Relaxed structures: P4/mmm MnIr(101) on P-6m2 WC(10-10)

2 cells of MnIr(101) on 6 of WC(10-10), with [010] along [0001]; the film is strained by +3.8% and −3.5% in the plane and −0.2% along its normal. The learned potential PET-MAD placed the film on the substrate, for up to three pairs of terminations. DFT then relaxed up to 6 Å on each side of the interface, with the rest of the substrate held and the rest of the film rigid, and the same atoms of each slab alone.

The strained slab of P4/mmm MnIr(101) alone (24 Ir and 24 Mn atoms), relaxed in r2SCAN+rVV10:
48
Lattice="5.6658 0 0 0 8.7147 0 0 0 24" pbc="T T F"
Mn 0.004 3.902 6.476
Mn 2.837 3.902 6.476
Mn 0.004 8.259 6.476
Mn 2.837 8.259 6.476
Ir 1.421 1.722 6.675
Ir 4.254 1.722 6.675
Ir 1.421 6.079 6.675
Ir 4.254 6.079 6.675
Ir 1.421 0 8.742
Ir 4.254 0 8.742
Ir 1.421 4.357 8.742
Ir 4.254 4.357 8.742
Mn 0.004 2.185 8.786
Mn 2.837 2.185 8.786
Mn 0.004 6.543 8.786
Mn 2.837 6.543 8.786
Mn 0.005 0.522 10.914
Mn 2.837 0.522 10.914
Ir 1.421 2.706 10.935
Ir 4.254 2.706 10.935
Mn 0.005 4.879 10.914
Mn 2.837 4.879 10.914
Ir 1.421 7.063 10.935
Ir 4.254 7.063 10.935
Ir 1.421 1.019 13.085
Ir 4.254 1.019 13.085
Mn 0.005 3.197 13.085
Mn 2.837 3.197 13.085
Ir 1.421 5.376 13.085
Ir 4.254 5.376 13.085
Mn 0.005 7.555 13.085
Mn 2.837 7.555 13.085
Mn 0.005 1.607 15.255
Mn 2.837 1.607 15.255
Ir 1.421 3.785 15.255
Ir 4.254 3.785 15.255
Mn 0.005 5.964 15.255
Mn 2.837 5.964 15.255
Ir 1.421 8.143 15.255
Ir 4.254 8.143 15.255
Mn 0.005 0.016 17.425
Mn 2.837 0.016 17.425
Ir 1.421 2.195 17.425
Ir 4.254 2.195 17.425
Mn 0.005 4.373 17.425
Mn 2.837 4.373 17.425
Ir 1.421 6.552 17.425
Ir 4.254 6.552 17.425
